Relaxed structures from a DFT study of an O vacancy near the interface of monoclinic HfO2(001) on amorphous SiO2

They can include metastable forms and reference structures, such as a clean host or a free molecule. Learned potentials proposed many of the starting structures, and made any amorphous part.

A periodic cell (Hf100O355Si78), relaxed in HSE06:
533
Lattice="11.5873 11.5557 0 -11.3424 11.5557 0 0 0 26.6217" pbc="T T T"
O 0.523 4.076 0.047
O -0.967 1.813 0.093
O 2.872 8.645 0.087
O -3.52 8.848 0.105
O 8.002 8.83 0.096
O -8.01 11.324 0.096
O 3.427 11.333 0.07
O -0.861 13.417 0.126
O 0.66 15.653 0.08
O 3.009 20.211 0.096
O 1.172 6.738 0.208
O 1.306 18.295 0.225
O -5.191 15.712 0.304
O 6.281 15.704 0.311
O -1.831 5.298 0.521
O 0.585 9.312 0.508
O -8.563 13.854 0.517
O 2.909 13.86 0.528
O 0.671 20.826 0.45
O -3.885 11.82 0.626
O 7.571 11.818 0.612
O -1.681 16.849 0.591
O 5.449 7.033 0.745
Hf -5.772 11.412 0.68
Hf 5.682 11.404 0.673
O -6.014 7.018 0.764
Hf 3.541 6.786 0.949
Hf -1.468 9.024 0.969
Hf 3.666 18.334 0.968
Hf -1.351 20.56 0.993
Hf 0.783 2.232 1.215
Hf 0.904 13.801 1.224
Hf -3.567 16.059 1.216
Hf -3.707 4.488 1.251
Hf 9.24 12.341 1.399
Hf -2.219 12.357 1.414
Hf 4.849 14.746 1.393
Hf -6.604 14.76 1.395
Hf 2.4 10.107 1.543
Hf 0.125 5.589 1.581
Hf -9.056 10.105 1.555
Hf 0.244 17.134 1.596
Hf -4.644 7.997 1.673
Hf 6.823 7.986 1.67
O 3.617 4.908 1.762
O -10.157 11.863 1.769
O 1.311 11.875 1.771
O 8.438 14.239 1.81
O -3.039 14.253 1.819
O 3.747 16.457 1.766
O -5.614 9.735 1.888
O 5.872 9.733 1.884
O -0.84 7.357 2.001
O -0.696 18.932 2.014
O -1.339 10.695 2.403
O 10.119 10.671 2.382
O -5.875 13.004 2.367
O 5.597 13.003 2.36
O 0.905 3.775 2.537
O -3.721 6.171 2.461
O -3.599 17.72 2.462
O -8.18 8.361 2.568
O 3.284 8.362 2.562
O 1.034 15.334 2.558
O -0.643 1.739 2.734
O -2.85 8.673 2.718
O 8.613 8.662 2.723
O -0.519 13.307 2.746
O 1.674 6.273 2.818
O -7.618 10.961 2.783
O 3.865 10.966 2.764
O -5.046 15.579 2.822
O 6.433 15.574 2.829
O 1.816 17.829 2.826
O -1.14 5.118 3.226
O -7.801 14.412 3.231
O 3.675 14.412 3.234
O 1.251 9.743 3.266
O -3.197 12.122 3.29
O 8.271 12.11 3.278
O -0.991 16.69 3.267
O 1.359 21.288 3.253
O -5.574 7.585 3.49
O 5.888 7.581 3.476
Hf 2.621 4.621 3.692
Hf -1.971 6.973 3.707
Hf 4.837 9.349 3.737
Hf -6.626 9.351 3.746
Hf -11.125 11.557 3.652
Hf 0.338 11.56 3.652
Hf 7.271 13.845 3.687
Hf -4.194 13.86 3.684
Hf 2.746 16.176 3.703
Hf -1.848 18.526 3.72
Hf -7.368 12.614 4.029
Hf 4.095 12.609 4.028
Hf 1.769 7.935 4.126
Hf -2.798 10.306 4.098
Hf 8.662 10.298 4.1
Hf 1.893 19.488 4.13
Hf -0.606 3.354 4.153
Hf -5.147 5.692 4.176
Hf -0.479 14.91 4.168
Hf -5.025 17.242 4.17
O -9.407 12.342 4.406
O 2.062 12.347 4.408
O -2.608 3.037 4.506
O 4.322 5.394 4.477
O -4.809 10.035 4.457
O 6.655 10.026 4.459
O -2.484 14.603 4.511
O 4.447 16.949 4.483
O -0.238 7.563 4.562
O -0.114 19.12 4.57
O -0.918 10.559 5.046
O 10.543 10.559 5.038
O -5.479 12.879 5.035
O 5.987 12.872 5.032
O 1.306 3.639 5.097
O -3.246 5.934 5.115
O 1.435 15.196 5.111
O -3.124 17.491 5.118
O -7.82 8.254 5.158
O 3.645 8.254 5.152
O -0.309 1.47 5.333
O -7.084 10.725 5.346
O 4.379 10.723 5.339
O -0.183 13.024 5.341
O 2.068 6.079 5.41
O -2.509 8.387 5.371
O -4.736 15.341 5.385
O 6.731 15.335 5.386
O 2.192 17.635 5.418
O -2.385 19.943 5.375
O 1.365 8.972 5.915
O -3.182 11.299 5.926
O 8.28 11.301 5.92
O -7.747 13.602 5.899
O 3.723 13.598 5.902
O 1.488 20.536 5.914
O -0.965 4.384 5.952
O -5.505 6.596 6.049
O 5.958 6.599 6.043
O -0.84 15.932 5.973
Hf 1.595 1.741 6.282
Hf -2.981 4.058 6.344
Hf -0.61 8.622 6.339
Hf -5.18 10.965 6.294
Hf 6.281 10.963 6.292
Hf 1.721 13.295 6.286
Hf -2.858 15.613 6.349
Hf -0.485 20.177 6.344
Hf 3.932 6.359 6.371
Hf 4.055 17.916 6.377
Hf -8.356 9.658 6.744
Hf 3.108 9.656 6.74
Hf -1.436 11.976 6.713
Hf 10.027 11.977 6.708
Hf -6.023 14.309 6.715
Hf 5.442 14.31 6.717
Hf 0.775 5.067 6.785
Hf -3.763 7.351 6.79
Hf 0.9 16.622 6.794
Hf -3.643 18.905 6.792
O -9.325 11.449 7.04
O 2.138 11.445 7.039
O 4.368 4.535 7.139
O -4.748 9.127 7.103
O 6.719 9.127 7.103
O -2.373 13.791 7.133
O 9.094 13.793 7.13
O 4.49 16.09 7.142
O -0.149 6.857 7.233
O -0.023 18.414 7.238
O -0.585 10.278 7.643
O -0.463 21.838 7.639
O 1.652 3.355 7.709
O -5.134 12.607 7.658
O 6.331 12.606 7.655
O 1.776 14.909 7.717
O -2.893 5.656 7.766
O -7.463 7.961 7.766
O 4.002 7.96 7.762
O -2.77 17.213 7.77
O 0.105 1.29 7.946
O -6.678 10.52 7.931
O 4.786 10.52 7.926
O 2.45 5.916 8.036
O -2.109 8.192 8.033
O 0.228 12.844 7.95
O -4.32 15.18 7.993
O 7.146 15.181 7.992
O 2.575 17.472 8.042
O -1.985 19.748 8.034
O 2.01 9.3 8.503
O -2.515 11.637 8.519
O 8.948 11.637 8.513
O -7.062 13.988 8.535
O 4.406 13.989 8.538
O 2.131 20.858 8.505
O -0.308 4.707 8.614
O -0.181 16.265 8.624
O -4.797 7.036 8.678
O 6.665 7.034 8.676
Hf -5.796 8.807 8.939
Hf 5.668 8.807 8.937
Hf -10.375 11.115 8.872
Hf 1.089 11.111 8.874
Hf -3.431 13.426 8.902
Hf 8.035 13.427 8.899
Hf 3.325 4.208 8.97
Hf 3.447 15.763 8.975
Hf -1.232 6.511 9.066
Hf -1.11 18.068 9.07
Hf -6.64 12.153 9.285
Hf 4.825 12.153 9.283
Hf 0.16 2.894 9.372
Hf -4.363 5.206 9.434
Hf -2.087 9.831 9.36
Hf 9.378 9.833 9.356
Hf 0.283 14.448 9.376
Hf -4.241 16.762 9.436
Hf 2.49 7.553 9.451
Hf 2.613 19.111 9.454
O -4.073 9.535 9.732
O 7.393 9.534 9.728
O -8.635 11.814 9.665
O 2.829 11.814 9.663
O -1.826 2.437 9.867
O 0.528 7.101 9.92
O -1.705 13.994 9.87
O -6.246 16.449 9.86
O 5.22 16.45 9.862
O 0.652 18.659 9.923
O -0.209 10.133 10.201
O -0.087 21.691 10.197
O 2.022 3.181 10.304
O -4.756 12.399 10.254
O 6.71 12.399 10.25
O 2.144 14.735 10.307
O -2.501 5.373 10.391
O -7.039 7.738 10.389
O 4.426 7.738 10.387
O -2.379 16.929 10.394
O 0.467 0.993 10.546
O -6.326 10.229 10.513
O 5.139 10.229 10.508
O 0.589 12.546 10.549
O -4.006 14.846 10.531
O 7.461 14.846 10.529
O 2.835 5.601 10.632
O 2.957 17.155 10.636
O -1.771 7.91 10.732
O -1.647 19.465 10.733
O 2.111 8.83 11.104
O -2.495 10.949 11.139
O 8.97 10.951 11.134
O -7.024 13.177 11.067
O 4.441 13.175 11.065
O 2.233 20.387 11.107
O -0.211 3.87 11.25
O -0.089 15.422 11.256
O -4.747 6.119 11.518
Hf -9.021 12.767 11.526
Hf 2.444 12.765 11.525
O -4.626 17.676 11.516
Hf -2.247 3.625 11.583
Hf 4.711 5.923 11.624
Hf -4.403 10.457 11.605
Hf 7.063 10.456 11.601
Hf -2.125 15.18 11.586
Hf 4.834 17.478 11.626
Hf 0.115 8.245 11.71
Hf 0.237 19.8 11.712
Hf -0.708 11.53 11.833
Hf 10.757 11.532 11.828
Hf -5.214 13.755 11.795
Hf 6.252 13.754 11.791
Hf -7.613 9.466 11.898
Hf 3.853 9.464 11.894
Hf 1.555 4.591 12.029
Hf 1.676 16.146 12.033
O -8.446 11.139 12.341
O 3.02 11.136 12.339
Hf -3.054 7.031 12.393
O -3.943 8.758 12.381
O 7.526 8.759 12.377
Hf -2.932 18.586 12.393
O -6.332 15.414 12.488
O 5.132 15.412 12.487
O 1.462 6.867 12.57
O 1.584 18.421 12.57
O -0.448 9.832 12.708
O -0.327 21.39 12.704
O 2.544 2.892 12.848
O -1.708 13.2 12.798
O 9.757 13.203 12.793
O 2.665 14.444 12.846
O -4.141 12.226 12.878
O 7.326 12.226 12.874
O -7.462 7.705 12.996
O 4.003 7.706 12.995
O -3.727 14.624 13.04
O 7.737 14.625 13.037
O -2.117 4.942 13.083
O -6.014 10.511 13.087
O 5.455 10.508 13.08
O -1.996 16.499 13.085
O -0.98 7.066 13.18
O -10.655 12.205 13.153
O 0.814 12.203 13.155
O -0.86 18.623 13.184
O 3.287 5.388 13.267
O 3.41 16.942 13.27
Si -7.344 14.67 13.545
Si 4.121 14.663 13.54
O 0.471 4.773 13.649
Si 2.715 6.879 13.587
O -6.564 13.161 13.604
O 4.904 13.157 13.596
Si -3.096 13.257 13.645
Si 8.37 13.258 13.641
Si 2.838 18.433 13.587
O 0.592 16.331 13.654
Si -0.88 5.575 13.936
Si -0.76 17.131 13.941
Si -6.315 11.611 14.236
Si 5.156 11.609 14.229
O 1.6 9.816 14.271
O 1.72 21.372 14.266
O -3.388 6.924 14.373
O -3.276 18.483 14.372
Si -10.647 11.274 14.465
Si 0.824 11.275 14.468
O 2.301 7.4 15.063
O -0.68 11.013 15.061
O 10.777 11.009 15.055
O -7.55 11.064 15.077
O 3.92 11.06 15.067
O -7.435 15.093 15.056
O 4.02 15.071 15.054
O 2.421 18.956 15.061
O -3.149 13.232 15.268
O 8.318 13.234 15.264
O -5.209 11.803 15.384
O 6.259 11.803 15.38
O -1.056 5.365 15.535
Si 1.618 8.794 15.54
O -0.942 16.918 15.539
Si 1.732 20.348 15.534
O -2.492 9.098 15.562
O 8.96 9.098 15.572
O -9.843 11.951 15.721
O 1.632 11.952 15.721
Si -3.225 7.652 15.783
Si -3.119 19.207 15.784
O 0.076 8.648 15.978
Si -1.109 9.769 16.018
O 0.188 20.196 15.959
Si -0.993 21.32 16.013
Si -4.456 12.937 16.234
Si 7.012 12.938 16.229
Si -8.575 11.118 16.305
Si 2.903 11.121 16.301
O -4.677 7.847 16.439
O 6.771 7.846 16.441
O -5.347 14.288 16.439
O 6.12 14.289 16.436
Si -6.738 15.133 16.498
Si 4.729 15.135 16.489
O -9.01 9.588 16.675
O 2.47 9.591 16.676
O 4.78 5.143 16.824
O 4.901 16.708 16.783
O -2.41 6.884 16.985
O -2.312 18.43 16.985
Si -1.193 5.83 17.073
Si -1.089 17.385 17.077
O -1.241 10.327 17.51
O 10.239 10.32 17.508
O -7.822 14.502 17.503
O 3.65 14.52 17.509
O 0.183 6.527 17.562
O -7.952 11.863 17.58
O 3.536 11.876 17.565
O 0.277 18.101 17.563
O -6.886 7.705 17.651
O 4.584 7.695 17.693
O -4.141 12.33 17.696
O 7.33 12.326 17.689
Si -5.379 8.314 17.796
Si 6.091 8.308 17.813
O -5.148 9.9 17.883
O 6.316 9.896 17.889
Si 4.323 17.704 17.927
Si 4.218 6.137 17.977
O 2.744 17.551 18.113
O -1.442 4.669 18.22
O 2.642 5.977 18.181
O -1.326 16.228 18.231
Si -8.277 13.238 18.377
Si 3.199 13.244 18.37
O 1.493 1.712 18.709
Si -4.437 11.086 18.721
Si 7.035 11.084 18.715
O 1.626 13.257 18.697
Si 1.207 6.354 18.791
Si 1.325 17.916 18.767
Si -1.407 10.591 19.078
Si 10.063 10.584 19.074
O -4.824 7.699 19.203
O 6.671 7.698 19.212
O 5.006 5.663 19.303
O 5.085 17.222 19.264
O -3.002 10.7 19.381
O 8.469 10.691 19.373
O -0.602 11.932 19.451
O 10.859 11.93 19.452
O 1.312 7.713 19.637
O 1.448 19.27 19.62
Si -0.76 4.374 19.694
O 0.645 5.176 19.742
O -7.377 13.282 19.699
O 4.099 13.288 19.691
Si -0.625 15.931 19.696
O 0.784 16.732 19.721
Si 0.379 1.466 19.86
O -0.723 9.389 19.924
O -5.519 11.397 19.875
O 5.961 11.405 19.874
Si 0.512 13.02 19.851
O -0.597 20.939 19.924
O -0.453 2.83 20.008
O -0.313 14.386 19.996
Si -5.342 6.438 20.067
Si 6.169 6.443 20.098
O -4.105 5.455 20.331
O -3.929 17.029 20.372
Si 0.719 8.919 20.501
O -9.65 10.115 20.461
O 1.818 10.12 20.456
Si 0.846 20.464 20.494
Si -6.533 12.342 20.694
Si 4.944 12.35 20.686
O -1.688 4.862 20.927
O -1.529 16.407 20.951
O -10.167 12.546 21.211
O 1.313 12.551 21.201
O -6.025 6.833 21.491
O 5.5 6.839 21.529
O 3.807 11.543 21.547
O -5.53 13.274 21.531
O 5.945 13.285 21.525
Si -3.152 5.017 21.556
Si -9.277 11.227 21.592
Si 2.205 11.233 21.583
O -7.674 11.539 21.559
Si -2.99 16.548 21.595
O -6.083 15.768 22.014
O 5.339 15.768 22.004
O 0.666 20.017 22.044
O 0.537 8.491 22.056
O -3.575 15.114 22.144
O 7.862 15.155 22.155
Si -5.083 14.552 22.386
Si 6.36 14.57 22.383
Si 5.071 5.712 22.608
Si 5.138 17.27 22.582
O -3.182 6.196 22.689
O -3.011 17.68 22.771
O -9.769 10.59 23.024
O 1.735 10.604 23.021
O 3.568 5.832 23.122
O 3.644 17.383 23.121
Si 0.75 9.344 23.412
Si 0.871 20.854 23.408
O -5.477 5.867 23.863
O -5.272 14.027 23.916
O 6.172 14.047 23.912
O -5.317 17.384 23.907
Si -4.075 6.622 23.988
O -0.671 9.855 23.959
O -0.569 21.292 23.99
Si -3.903 18.117 24.072
O -4.333 8.188 24.247
O 7.17 8.143 24.267
O 10.3 12.215 24.314
O -1.213 12.298 24.347
O -0.228 2.97 24.413
O 1.703 4.673 24.352
O 1.795 16.241 24.387
O -3.169 10.431 24.5
O 8.287 10.413 24.483
O -0.216 14.647 24.463
Si 3.214 5.167 24.561
O 1.328 8.408 24.594
O -7.802 12.98 24.592
O 3.643 13.002 24.586
Si 3.308 16.733 24.575
O 1.478 19.922 24.581
O -0.762 5.487 24.756
Si 9.818 10.743 24.798
Si -1.645 10.801 24.81
Si -6.53 13.984 24.905
Si 4.918 13.999 24.905
O -7.21 15.435 24.931
O 4.243 15.454 24.944
O -0.604 17.23 24.891
Si 0.328 4.348 25.059
Si 0.403 16.006 25.11
Si -0.357 1.594 25.201
Si -0.281 13.247 25.217
O -3.321 6.037 25.301
Si -4.176 9.43 25.291
Si 7.3 9.4 25.288
O -3.173 17.59 25.419
O 3.433 6.203 25.72
O -5.509 10.209 25.712
O 5.967 10.166 25.73
O -10.2 12.628 25.675
O 1.236 12.722 25.666
O 3.552 17.781 25.722
Si -1.781 6.212 25.772
Si -1.629 18.001 25.947
O -1.32 7.716 26.008
Si -8.566 12.652 25.985
Si 2.874 12.675 25.977
Si 1.374 8.216 26.191
Si 1.535 19.755 26.181
O 9.967 10.736 26.412
O -1.486 10.78 26.427
O -6.135 13.384 26.378
O 5.325 13.383 26.369
